Tetragonal BaSc2Si2 from first principles

This crystal was derived from CaSc2Si2 (P4mm; itself a randomly generated crystal) by replacing Ca by Ba.

PBE: plane-wave DFT (ABINIT), gave the structure
G0W0@PBE: many-body GW (VASP), at the PBE geometry
PET-OMAD-S+D3(BJ): machine-learned potential, relaxed for itself

Computing times, on virtual CPUs of a shared server
Method | k-points | One run
PBE (ABINIT) | 5×5×4 | 1.8 min on 6 CPUs
MS2 (GPAW) | 5×5×4 | not given
HSE06 (Quantum ESPRESSO) | 3×3×2 | not given
G0W0@PBE (VASP) | 3×3×2 | not given
PET-OMAD-S+D3(BJ) | n/a | under 1 s on 1 CPU
One run is the wall time to compute the 5-atom cell from scratch, at fixed geometry with those k-points, plus any analysis of its bands, orbitals and charges, which differs between methods.

A machine-learned potential finds that this structure, once disturbed, distorts and gains at least 130 meV per atom. The G0W0@PBE k-mesh misses a band edge, which was reached by a step of 0.12 eV along the PBE bands.

data_BaSc2Si2
_symmetry_space_group_name_H-M 'P4mm'
_symmetry_Int_Tables_number 99
_cell_length_a 4.814
_cell_length_b 4.814
_cell_length_c 7.268
_cell_angle_alpha 90
_cell_angle_beta 90
_cell_angle_gamma 90
loop_
_atom_site_label
_atom_site_fract_x
_atom_site_fract_y
_atom_site_fract_z
Si1 0 0 0.2485
Si2 0.5 0.5 0.9042
Ba1 0.5 0.5 0.4604
Sc1 0 0.5 0.0513

Property | Method and value
Band gap (eV) | PBE gives 0.60, G0W0@PBE gives 1.23
Formation energy (eV/atom) | PBE gives −0.358, PET-OMAD-S+D3(BJ) gives −0.282
Volume per atom (Å³) | PBE gives 33.68, PET-OMAD-S+D3(BJ) gives 31.31
Harmonic-mean hole mass (m_e) | PBE gives 1.01

In PBE the gap is indirect; the valence edge is mainly Si p and Sc p; the conduction edge is mainly Sc d. WC in the program GPAW disagrees on the harmonic-mean hole mass, giving 1.64 m_e.

At 0 K, PET-OMAD-S+D3(BJ) finds almost no stiffness against one strain.